Relaxed crystal structures

Ag3TeS3I (R3m), relaxed in r2SCAN+rVV10:
{"group": "R3m", "cell": {"a": 7.986, "c": 11.327}, "sites": [["Ag", "9b", 0.1247, 0.8753, 0], ["Te", "3a", 0, 0, 0.6667], ["S", "9b", 0.1491, 0.8509, 0.774], ["I", "3a", 0, 0, 0.3276]]}

AgI2 (R-3m), relaxed in r2SCAN+rVV10:
{"group": "R-3m", "cell": {"a": 4.449, "c": 41.711}, "sites": [["Ag", "6c", 0, 0, 0.1853], ["I", "6c", 0, 0, 0.1166], ["I", "6c", 0, 0, 0.0323]]}

AgI3 (C2), relaxed in r2SCAN+rVV10:
{"group": "C2", "cell": {"a": 5.187, "b": 7.013, "c": 8.134, "beta": 88.85}, "sites": [["Ag", "2a", 0, 0, 0], ["I", "4c", 0.8402, 0.3178, 0.2076], ["I", "2b", 0, 0.8056, 0.5]]}

AgI3 (P-6m2), relaxed in r2SCAN:
{"group": "P-6m2", "cell": {"a": 4.778, "c": 9.821}, "sites": [["Ag", "1c", "1/3", "2/3", 0], ["I", "1a", 0, 0, 0], ["I", "2g", 0, 0, 0.362]]}

AgI2 (P21/c), relaxed in r2SCAN+rVV10:
{"group": "P2_1/c", "cell": {"a": 10.57, "b": 4.56, "c": 9.305, "beta": 89.55}, "sites": [["Ag", "4e", 0.5044, 0.1737, 0.1406], ["I", "4e", 0.3366, 0.6841, 0.1106], ["I", "4e", -0.0016, 0.1771, 0.122]]}

AgI2 (C2/m), relaxed in r2SCAN+rVV10:
{"group": "C2/m", "cell": {"a": 7.803, "b": 4.556, "c": 12.264, "beta": 86.57}, "sites": [["Ag", "4i", 0.7098, 0, 0.0684], ["I", "4i", 0.3602, 0, 0.1633], ["I", "4i", 0.0915, 0, 0.4027]]}

Ag3I5 (C2), relaxed in r2SCAN+rVV10:
{"group": "C2", "cell": {"a": 5.416, "b": 7.008, "c": 14.88, "beta": 89.42}, "sites": [["Ag", "2a", 0, 0, 0], ["Ag", "4c", 0.4862, -0.037, 0.2391], ["I", "4c", 0.7297, 0.2361, 0.1178], ["I", "4c", 0.3396, 0.2797, 0.3449], ["I", "2b", 0, 0.2653, 0.5]]}

AgI3 (Immm), relaxed in r2SCAN+rVV10:
{"group": "Immm", "cell": {"a": 4.497, "b": 6.529, "c": 9.587}, "sites": [["Ag", "2a", 0, 0, 0], ["I", "4j", 0.5, 0, 0.1911], ["I", "2d", 0.5, 0, 0.5]]}

TeI2 (C2/m), relaxed in r2SCAN+rVV10:
{"group": "C2/m", "cell": {"a": 15.067, "b": 4.186, "c": 4.487, "beta": 123.7}, "sites": [["Te", "2a", 0, 0, 0], ["I", "4i", 0.644, 0, 0.0208]]}
